Relaxed structures from a DFT study of CF2 adsorbed on hydroxylated monoclinic ZrO2(-111), with 4.5 bridging OH per nm²

They can include metastable forms and reference structures, such as a clean host or a free molecule. Learned potentials proposed many of the starting structures, and made any amorphous part.

A slab (CF2H12O78Zr36), relaxed in r2SCAN+rVV10 with the first 45 atoms held:
129
Lattice="11.9703 0 0 -4.9808 11.1149 0 0 0 27" pbc="T T F"
H 0.136 2.003 5.001
H 6.455 5.707 5.001
H 0.808 9.414 5
H 7.439 2.711 5.131
H 1.79 6.416 5.131
H -3.862 10.115 5.135
O -0.314 2.757 5.399
O 6.005 6.461 5.4
O 0.357 10.167 5.4
O 7.946 3.331 5.665
O 2.297 7.037 5.664
O -3.355 10.739 5.665
O 10.665 0.424 6.316
O 5.014 4.129 6.315
O -0.636 7.834 6.316
O 4.149 0.677 6.63
O 8.146 0.699 6.563
Zr 9.684 2.355 6.648
O -1.501 4.382 6.631
O 2.496 4.404 6.561
Zr 4.033 6.059 6.648
O -3.155 8.109 6.562
O 4.819 8.087 6.63
Zr -1.617 9.764 6.647
Zr 3.741 2.632 7.046
Zr -1.91 6.337 7.046
Zr 4.411 10.042 7.046
Zr 6.226 0.108 7.101
Zr 0.575 3.813 7.1
Zr 6.894 7.518 7.101
O 1.75 2.014 7.175
O 8.07 5.719 7.178
O 2.42 9.424 7.178
Zr 0.501 0.4 7.405
Zr 6.821 4.106 7.405
Zr 1.17 7.811 7.405
O 5.89 2.14 7.743
O 0.24 5.845 7.743
O 6.559 9.55 7.743
O -0.659 2.231 8.026
O 5.661 5.936 8.027
O 0.011 9.641 8.027
O 8.57 3.07 8.241
O 2.919 6.775 8.241
O -2.731 10.48 8.24
O 3.801 3.008 8.996
O -1.853 6.716 8.983
O 4.469 10.435 8.983
O 6.68 0.207 9.328
O 1.044 3.899 9.319
O 7.35 7.595 9.306
O 6.563 4.021 9.54
O 0.909 7.729 9.55
O 0.243 0.317 9.55
Zr -0.083 5.737 9.842
Zr 6.232 9.437 9.837
Zr 5.556 2.043 9.862
O 4.246 0.465 10.038
O -1.402 4.168 9.985
O 4.915 7.875 10.005
Zr -0.276 2.344 10.166
Zr 8.627 3.566 10.244
Zr 6.031 6.044 10.168
Zr 0.381 9.76 10.199
Zr 2.964 7.271 10.257
Zr -2.681 10.954 10.274
O 9.749 1.731 10.431
O 4.088 5.439 10.414
O -1.559 9.122 10.424
Zr 8.424 0.159 10.571
Zr 2.788 3.866 10.596
Zr -2.883 7.559 10.572
O 1.796 1.87 10.883
O 8.085 5.574 10.886
O 2.443 9.302 10.877
O 7.322 2.007 11.122
O 1.656 5.702 11.103
O -4.017 9.383 11.095
O -1.133 6.559 11.433
O 5.197 10.277 11.431
O 4.582 2.922 11.469
O -0.199 2.878 12.179
O 6.087 6.527 12.203
O 0.436 10.238 12.243
O 9.039 3.688 12.385
O 3.353 7.383 12.386
O -2.344 10.996 12.396
O 8.115 0.069 12.693
O 2.45 3.782 12.697
O -3.212 7.457 12.673
Zr 1.535 1.755 12.998
Zr 7.832 5.488 13.029
Zr 2.189 9.19 13.024
O 0.251 0.172 13.234
O 0.916 7.573 13.154
Zr 7.94 2.116 13.28
O 6.617 3.836 13.28
Zr 2.099 5.813 13.309
Zr -3.564 9.483 13.316
Zr 4.576 3.346 13.433
Zr -1.066 6.969 13.367
Zr 5.266 10.666 13.361
O 9.905 1.543 13.736
Zr -1.282 3.592 13.791
O 4.173 5.263 13.796
Zr 4.962 7.28 13.785
O 6.48 8.9 13.837
O 3.352 1.735 13.933
O 0.188 5.218 13.887
O -1.52 8.883 13.89
Zr -0.732 10.845 13.916
O 5.966 1.418 13.975
O -2.33 5.486 14.113
O 3.987 9.188 14.122
O 0.429 2.566 14.75
O 6.699 6.278 14.752
O 1.063 9.793 14.757
O 8.771 3.146 15.014
O 2.953 6.88 15.005
O -2.731 10.562 15.038
C 5.497 1.251 15.246
H 0.953 3.137 15.321
H 1.799 0.196 15.443
H 8.296 3.867 15.444
H 7.207 6.827 15.357
H 2.496 7.623 15.417
H 1.501 10.238 15.49
F 5.098 2.659 15.625
F 6.583 1.074 16.086

A slab (CF2H12O78Zr36), relaxed in r2SCAN+rVV10 with the first 45 atoms held:
129
Lattice="11.9703 0 0 -4.9808 11.1149 0 0 0 27" pbc="T T F"
H 0.136 2.003 5.001
H 6.455 5.707 5.001
H 0.808 9.414 5
H 7.439 2.711 5.131
H 1.79 6.416 5.131
H -3.862 10.115 5.135
O -0.314 2.757 5.399
O 6.005 6.461 5.4
O 0.357 10.167 5.4
O 7.946 3.331 5.665
O 2.297 7.037 5.664
O -3.355 10.739 5.665
O 10.665 0.424 6.316
O 5.014 4.129 6.315
O -0.636 7.834 6.316
O 4.149 0.677 6.63
O 8.146 0.699 6.563
Zr 9.684 2.355 6.648
O -1.501 4.382 6.631
O 2.496 4.404 6.561
Zr 4.033 6.059 6.648
O -3.155 8.109 6.562
O 4.819 8.087 6.63
Zr -1.617 9.764 6.647
Zr 3.741 2.632 7.046
Zr -1.91 6.337 7.046
Zr 4.411 10.042 7.046
Zr 6.226 0.108 7.101
Zr 0.575 3.813 7.1
Zr 6.894 7.518 7.101
O 1.75 2.014 7.175
O 8.07 5.719 7.178
O 2.42 9.424 7.178
Zr 0.501 0.4 7.405
Zr 6.821 4.106 7.405
Zr 1.17 7.811 7.405
O 5.89 2.14 7.743
O 0.24 5.845 7.743
O 6.559 9.55 7.743
O -0.659 2.231 8.026
O 5.661 5.936 8.027
O 0.011 9.641 8.027
O 8.57 3.07 8.241
O 2.919 6.775 8.241
O -2.731 10.48 8.24
O 3.799 3.013 8.987
O -1.859 6.708 8.989
O 4.471 10.419 8.987
O 6.685 0.197 9.315
O 1.03 3.901 9.318
O 7.354 7.603 9.321
O 0.24 0.312 9.546
O 6.567 4.019 9.546
O 0.906 7.721 9.543
Zr 5.555 2.032 9.84
Zr -0.089 5.738 9.845
Zr 6.232 9.439 9.85
O 4.249 0.462 10.017
O -1.404 4.168 10.045
O 4.917 7.875 10.018
Zr -0.272 2.333 10.172
Zr 6.036 6.042 10.175
Zr 0.384 9.746 10.169
Zr 8.626 3.557 10.271
Zr 2.968 7.259 10.259
Zr -2.682 10.966 10.262
O 9.737 1.73 10.427
O 4.092 5.43 10.414
O -1.564 9.134 10.413
Zr 8.427 0.151 10.569
Zr 2.772 3.862 10.587
Zr -2.88 7.57 10.589
O 1.801 1.869 10.866
O 8.095 5.57 10.899
O 2.444 9.278 10.874
O 7.3 1.996 11.112
O 1.654 5.701 11.109
O -4.006 9.407 11.117
O 4.553 2.896 11.438
O -1.114 6.601 11.436
O 5.214 10.307 11.446
O -0.189 2.781 12.18
O 6.085 6.531 12.203
O 0.434 10.225 12.192
O 3.341 7.367 12.396
O -2.33 11.066 12.4
O 8.965 3.657 12.471
O 8.073 0.033 12.657
O 2.447 3.749 12.683
O -3.219 7.464 12.687
Zr 1.532 1.771 13.031
Zr 7.827 5.488 13.042
Zr 2.184 9.181 13.021
O 0.253 0.173 13.318
Zr 7.739 2.042 13.271
O 6.587 3.868 13.325
Zr 2.133 5.793 13.328
O 0.935 7.585 13.274
Zr -3.551 9.496 13.337
Zr 4.59 3.259 13.382
Zr -1.067 6.98 13.375
Zr 5.245 10.699 13.387
O 5.826 1.466 13.832
O 9.733 1.543 13.834
Zr -1.257 3.64 13.769
O 0.18 5.21 13.779
O 4.185 5.223 13.786
Zr 4.97 7.264 13.796
O -1.474 8.928 13.785
Zr -0.682 10.949 13.788
O 6.49 8.902 13.86
O 3.336 1.75 14.11
O -2.35 5.484 14.116
O 3.983 9.194 14.112
O 0.439 2.603 14.721
O 6.691 6.27 14.776
O 1.058 9.972 14.76
O 3.02 6.859 15.025
O -2.624 10.543 15.041
H 1.57 10.577 15.308
O 8.198 2.883 15.409
H 7.209 6.833 15.36
H 2.567 7.604 15.437
H 1.945 0.187 15.467
H 0.169 2.075 15.478
C 9.581 3.2 15.837
H 7.606 3.526 15.827
F 9.959 2.117 16.597
F 9.388 4.2 16.76

A slab (CF2H12O78Zr36), relaxed in r2SCAN+rVV10 with the first 45 atoms held:
129
Lattice="11.9703 0 0 -4.9808 11.1149 0 0 0 27" pbc="T T F"
H 0.136 2.003 5.001
H 6.455 5.707 5.001
H 0.808 9.414 5
H 7.439 2.711 5.131
H 1.79 6.416 5.131
H -3.862 10.115 5.135
O -0.314 2.757 5.399
O 6.005 6.461 5.4
O 0.357 10.167 5.4
O 7.946 3.331 5.665
O 2.297 7.037 5.664
O -3.355 10.739 5.665
O 10.665 0.424 6.316
O 5.014 4.129 6.315
O -0.636 7.834 6.316
O 4.149 0.677 6.63
O 8.146 0.699 6.563
Zr 9.684 2.355 6.648
O -1.501 4.382 6.631
O 2.496 4.404 6.561
Zr 4.033 6.059 6.648
O -3.155 8.109 6.562
O 4.819 8.087 6.63
Zr -1.617 9.764 6.647
Zr 3.741 2.632 7.046
Zr -1.91 6.337 7.046
Zr 4.411 10.042 7.046
Zr 6.226 0.108 7.101
Zr 0.575 3.813 7.1
Zr 6.894 7.518 7.101
O 1.75 2.014 7.175
O 8.07 5.719 7.178
O 2.42 9.424 7.178
Zr 0.501 0.4 7.405
Zr 6.821 4.106 7.405
Zr 1.17 7.811 7.405
O 5.89 2.14 7.743
O 0.24 5.845 7.743
O 6.559 9.55 7.743
O -0.659 2.231 8.026
O 5.661 5.936 8.027
O 0.011 9.641 8.027
O 8.57 3.07 8.241
O 2.919 6.775 8.241
O -2.731 10.48 8.24
O 3.799 3.025 8.982
O -1.849 6.713 8.996
O 4.467 10.421 8.983
O 6.681 0.185 9.306
O 1.03 3.911 9.328
O 7.363 7.604 9.32
O 0.24 0.319 9.549
O 0.913 7.726 9.54
O 6.563 4.022 9.55
Zr 5.562 2.027 9.837
Zr 6.236 9.442 9.842
Zr -0.094 5.748 9.862
O 4.245 0.465 10.005
O -1.404 4.17 10.038
O 4.918 7.873 9.985
Zr -0.289 2.35 10.199
Zr 6.044 6.049 10.167
Zr 2.977 7.271 10.244
Zr 0.381 9.749 10.167
Zr 8.62 3.544 10.274
Zr -2.687 10.976 10.257
O 9.742 1.712 10.424
O 4.098 5.436 10.431
O -1.563 9.144 10.414
Zr 8.417 0.149 10.572
Zr 2.774 3.864 10.571
Zr -2.862 7.571 10.596
O 1.773 1.892 10.877
O 8.116 5.575 10.884
O 2.434 9.279 10.886
O 7.284 1.972 11.095
O 1.671 5.712 11.122
O -3.994 9.407 11.103
O 4.527 2.867 11.43
O 5.187 10.263 11.433
O -1.069 6.627 11.469
O -0.233 2.829 12.243
O 6.121 6.583 12.18
O 0.436 10.233 12.202
O 8.956 3.585 12.396
O 3.388 7.393 12.384
O -2.298 11.088 12.385
O 8.088 0.047 12.673
O 2.465 3.773 12.693
O -3.201 7.488 12.697
Zr 1.52 1.78 13.024
Zr 7.855 5.46 12.998
Zr 2.181 9.192 13.028
O 0.246 0.163 13.152
O 6.571 3.877 13.232
Zr 7.736 2.073 13.316
Zr 2.289 5.82 13.28
O 0.966 7.541 13.28
Zr -3.553 9.518 13.308
Zr 4.596 3.256 13.361
Zr -1.074 7.051 13.433
Zr 5.253 10.674 13.367
O 4.254 5.248 13.735
O 5.811 1.49 13.837
Zr 5.037 7.297 13.791
O -1.478 8.969 13.796
Zr -0.689 10.985 13.785
O 9.78 1.473 13.89
Zr -1.401 3.435 13.916
O -2.298 5.439 13.931
O 6.507 8.923 13.888
O 0.318 5.121 13.979
O 3.317 1.777 14.121
O 3.989 9.19 14.113
O 6.749 6.271 14.75
O 0.394 2.383 14.758
O 1.049 9.983 14.752
O 8.57 3.153 15.037
O 3.119 6.851 15.013
O -2.699 10.585 15.005
C -0.156 4.956 15.248
H 7.272 6.843 15.32
H 1.823 0.211 15.417
H 8.119 3.901 15.444
H 2.643 7.571 15.443
H 1.557 10.535 15.354
H 0.831 2.829 15.49
F -0.557 6.368 15.623
F 0.924 4.78 16.094

A slab (CF2H12O78Zr36), relaxed in r2SCAN+rVV10 with the first 45 atoms held:
129
Lattice="11.9703 0 0 -4.9808 11.1149 0 0 0 27" pbc="T T F"
H 0.136 2.003 5.001
H 6.455 5.707 5.001
H 0.808 9.414 5
H 7.439 2.711 5.131
H 1.79 6.416 5.131
H -3.862 10.115 5.135
O -0.314 2.757 5.399
O 6.005 6.461 5.4
O 0.357 10.167 5.4
O 7.946 3.331 5.665
O 2.297 7.037 5.664
O -3.355 10.739 5.665
O 10.665 0.424 6.316
O 5.014 4.129 6.315
O -0.636 7.834 6.316
O 4.149 0.677 6.63
O 8.146 0.699 6.563
Zr 9.684 2.355 6.648
O -1.501 4.382 6.631
O 2.496 4.404 6.561
Zr 4.033 6.059 6.648
O -3.155 8.109 6.562
O 4.819 8.087 6.63
Zr -1.617 9.764 6.647
Zr 3.741 2.632 7.046
Zr -1.91 6.337 7.046
Zr 4.411 10.042 7.046
Zr 6.226 0.108 7.101
Zr 0.575 3.813 7.1
Zr 6.894 7.518 7.101
O 1.75 2.014 7.175
O 8.07 5.719 7.178
O 2.42 9.424 7.178
Zr 0.501 0.4 7.405
Zr 6.821 4.106 7.405
Zr 1.17 7.811 7.405
O 5.89 2.14 7.743
O 0.24 5.845 7.743
O 6.559 9.55 7.743
O -0.659 2.231 8.026
O 5.661 5.936 8.027
O 0.011 9.641 8.027
O 8.57 3.07 8.241
O 2.919 6.775 8.241
O -2.731 10.48 8.24
O 3.801 3.016 8.984
O -1.859 6.706 8.991
O 4.471 10.421 8.987
O 6.685 0.197 9.314
O 1.028 3.902 9.318
O 7.354 7.602 9.321
O 0.239 0.312 9.546
O 6.567 4.02 9.546
O 0.907 7.722 9.543
Zr 5.556 2.031 9.838
Zr -0.09 5.739 9.846
Zr 6.231 9.44 9.852
O 4.248 0.462 10.011
O -1.402 4.167 10.048
O 4.916 7.875 10.014
Zr -0.274 2.332 10.176
Zr 6.036 6.043 10.174
Zr 0.384 9.748 10.17
Zr 8.626 3.556 10.272
Zr 2.968 7.263 10.259
Zr -2.682 10.964 10.259
O 9.737 1.729 10.426
O 4.092 5.433 10.417
O -1.562 9.132 10.412
Zr 8.427 0.15 10.569
Zr 2.773 3.865 10.58
Zr -2.879 7.568 10.59
O 1.802 1.871 10.859
O 8.097 5.572 10.899
O 2.442 9.281 10.875
O 7.299 1.997 11.11
O 1.653 5.704 11.109
O -4.002 9.404 11.111
O 4.546 2.89 11.433
O -1.111 6.597 11.442
O 5.205 10.3 11.448
O -0.2 2.765 12.192
O 6.088 6.541 12.202
O 0.433 10.231 12.195
O 3.345 7.371 12.394
O -2.313 11.065 12.393
O 8.969 3.656 12.47
O 8.074 0.039 12.66
O 2.448 3.754 12.674
O -3.215 7.464 12.69
Zr 1.539 1.765 13.014
Zr 7.833 5.488 13.038
Zr 2.186 9.187 13.022
O 0.248 0.171 13.25
Zr 7.734 2.049 13.27
O 6.578 3.875 13.295
Zr 2.133 5.797 13.32
O 0.935 7.588 13.26
Zr -3.558 9.496 13.333
Zr 4.587 3.263 13.373
Zr -1.063 6.982 13.382
Zr 5.246 10.711 13.39
O 5.817 1.473 13.828
O 9.725 1.553 13.846
Zr -1.259 3.623 13.793
O 0.191 5.214 13.833
O 4.18 5.226 13.79
Zr 4.971 7.27 13.793
O -1.473 8.93 13.801
Zr -0.688 10.951 13.788
O 6.49 8.909 13.867
O 3.326 1.763 14.119
O -2.341 5.475 14.109
O 3.985 9.197 14.11
O 0.455 2.56 14.711
O 6.692 6.265 14.773
O 1.058 9.975 14.76
O 3.014 6.863 15.023
O -2.672 10.555 15.024
H 1.57 10.577 15.311
H 1.851 0.182 15.435
O 8.163 2.941 15.377
H 7.209 6.822 15.364
H 2.561 7.609 15.433
H 0.878 2.933 15.488
H 7.574 3.604 15.767
C 9.546 3.225 15.855
F 9.853 2.156 16.642
F 9.34 4.255 16.75

A slab (CF2H12O78Zr36), relaxed in r2SCAN+rVV10 with the first 45 atoms held:
129
Lattice="11.9703 0 0 -4.9808 11.1149 0 0 0 27" pbc="T T F"
H 0.136 2.003 5.001
H 6.455 5.707 5.001
H 0.808 9.414 5
H 7.439 2.711 5.131
H 1.79 6.416 5.131
H -3.862 10.115 5.135
O -0.314 2.757 5.399
O 6.005 6.461 5.4
O 0.357 10.167 5.4
O 7.946 3.331 5.665
O 2.297 7.037 5.664
O -3.355 10.739 5.665
O 10.665 0.424 6.316
O 5.014 4.129 6.315
O -0.636 7.834 6.316
O 4.149 0.677 6.63
O 8.146 0.699 6.563
Zr 9.684 2.355 6.648
O -1.501 4.382 6.631
O 2.496 4.404 6.561
Zr 4.033 6.059 6.648
O -3.155 8.109 6.562
O 4.819 8.087 6.63
Zr -1.617 9.764 6.647
Zr 3.741 2.632 7.046
Zr -1.91 6.337 7.046
Zr 4.411 10.042 7.046
Zr 6.226 0.108 7.101
Zr 0.575 3.813 7.1
Zr 6.894 7.518 7.101
O 1.75 2.014 7.175
O 8.07 5.719 7.178
O 2.42 9.424 7.178
Zr 0.501 0.4 7.405
Zr 6.821 4.106 7.405
Zr 1.17 7.811 7.405
O 5.89 2.14 7.743
O 0.24 5.845 7.743
O 6.559 9.55 7.743
O -0.659 2.231 8.026
O 5.661 5.936 8.027
O 0.011 9.641 8.027
O 8.57 3.07 8.241
O 2.919 6.775 8.241
O -2.731 10.48 8.24
O 3.8 3.013 8.985
O -1.861 6.7 8.991
O 4.472 10.424 8.984
O 6.682 0.192 9.309
O 1.027 3.903 9.321
O 7.356 7.598 9.321
O 0.238 0.314 9.548
O 6.57 4.023 9.544
O 0.906 7.721 9.541
Zr 5.556 2.03 9.834
Zr -0.09 5.739 9.847
Zr 6.233 9.44 9.852
O 4.249 0.464 10.023
O 4.917 7.877 10.015
O -1.402 4.165 10.06
Zr -0.273 2.337 10.189
Zr 6.04 6.042 10.173
Zr 0.383 9.744 10.166
Zr 8.626 3.555 10.278
Zr 2.969 7.261 10.257
Zr -2.685 10.963 10.257
O 9.738 1.73 10.44
O 4.092 5.436 10.411
O -1.566 9.132 10.404
Zr 8.425 0.15 10.559
Zr 2.776 3.869 10.58
Zr -2.878 7.567 10.59
O 1.801 1.872 10.859
O 8.099 5.561 10.912
O 2.444 9.278 10.872
O 7.295 1.997 11.094
O 1.654 5.704 11.111
O -4.003 9.404 11.11
O 4.572 2.915 11.432
O -1.108 6.609 11.436
O 5.205 10.309 11.44
O -0.201 2.771 12.216
O 6.087 6.531 12.194
O 0.431 10.209 12.191
O 3.342 7.365 12.396
O -2.323 11.056 12.394
O 8.951 3.64 12.508
O 8.081 0.037 12.648
O 2.462 3.749 12.666
O -3.222 7.464 12.684
Zr 1.545 1.761 13.015
Zr 2.181 9.178 13.018
Zr 7.833 5.494 13.057
O 0.244 0.164 13.27
Zr 7.729 2.029 13.269
Zr 2.132 5.787 13.329
O 0.94 7.584 13.28
Zr -3.568 9.486 13.337
Zr 4.587 3.251 13.376
O 6.599 3.863 13.433
Zr -1.067 6.974 13.379
Zr 5.238 10.709 13.383
O 5.8 1.437 13.787
O 0.189 5.215 13.801
O 4.181 5.21 13.818
Zr 4.97 7.281 13.781
O -1.478 8.923 13.801
O 6.462 8.902 13.803
Zr -0.694 10.934 13.779
O 9.696 1.55 13.928
Zr -1.244 3.61 13.861
O 3.335 1.752 14.118
O -2.342 5.482 14.098
O 3.971 9.212 14.118
O 0.529 2.582 14.677
O 6.664 6.317 14.773
O 1.056 9.97 14.766
O 3.023 6.866 15.031
O -2.668 10.549 15.03
H 6.426 5.548 15.302
H 1.584 10.591 15.278
H 1.863 0.192 15.418
H 2.567 7.621 15.419
H 0.642 2.631 15.627
C 7.866 2.513 15.71
F 10.257 3.46 15.797
O 7.549 3.599 16.317
F 8.299 1.613 16.572
H 7.86 3.604 17.244
